Relaxed structures from a DFT study of the gas-phase protolysis WCl5 + (CH3)3CNH2 → W((CH3)3CNH)Cl4 + HCl

They can include metastable forms and fragments. Learned potentials proposed many of the starting structures.

A free molecule (4 C, 4 Cl, 10 H, 1 N and 1 W atoms, doublet), relaxed in ωB97X-D3(BJ):
20
pbc="F F F"
W 1.033 -1.391 1.754
C 0.975 0.696 -1.266
H 0.703 1.071 -2.265
H 1.587 -0.206 -1.392
H 1.581 1.463 -0.76
C -0.295 0.402 -0.462
C -1.122 1.687 -0.316
H -2.033 1.505 0.278
H -0.534 2.482 0.17
H -1.432 2.052 -1.306
C -1.148 -0.688 -1.116
H -1.476 -0.355 -2.113
H -2.041 -0.896 -0.508
H -0.582 -1.621 -1.235
N 0.07 -0.009 0.926
H -0.311 0.641 1.61
Cl 1.638 -2.532 -0.162
Cl -0.318 -3.119 2.321
Cl 3.203 -0.825 2.067
Cl 0.503 -0.356 3.774

The reactants' complex (4 C, 5 Cl, 11 H, 1 N and 1 W atoms, doublet), relaxed in ωB97X-D3(BJ):
22
pbc="F F F"
W 0.542 1.78 1.739
Cl -1.721 2.058 1.668
Cl 0.324 0.542 3.702
Cl 2.644 0.943 1.45
Cl 0.744 2.963 -0.244
Cl 1.074 3.637 2.909
C -1.314 0.204 -1.233
H -1.065 1.272 -1.234
H -2.259 0.066 -0.684
H -1.476 -0.116 -2.274
C -0.192 -0.632 -0.618
C 1.131 -0.423 -1.353
H 1.939 -1.011 -0.89
H 1.023 -0.755 -2.396
H 1.427 0.633 -1.355
C -0.574 -2.118 -0.633
H 0.213 -2.737 -0.172
H -0.713 -2.465 -1.668
H -1.518 -2.293 -0.09
N -0.019 -0.235 0.825
H 0.674 -0.856 1.237
H -0.884 -0.457 1.314
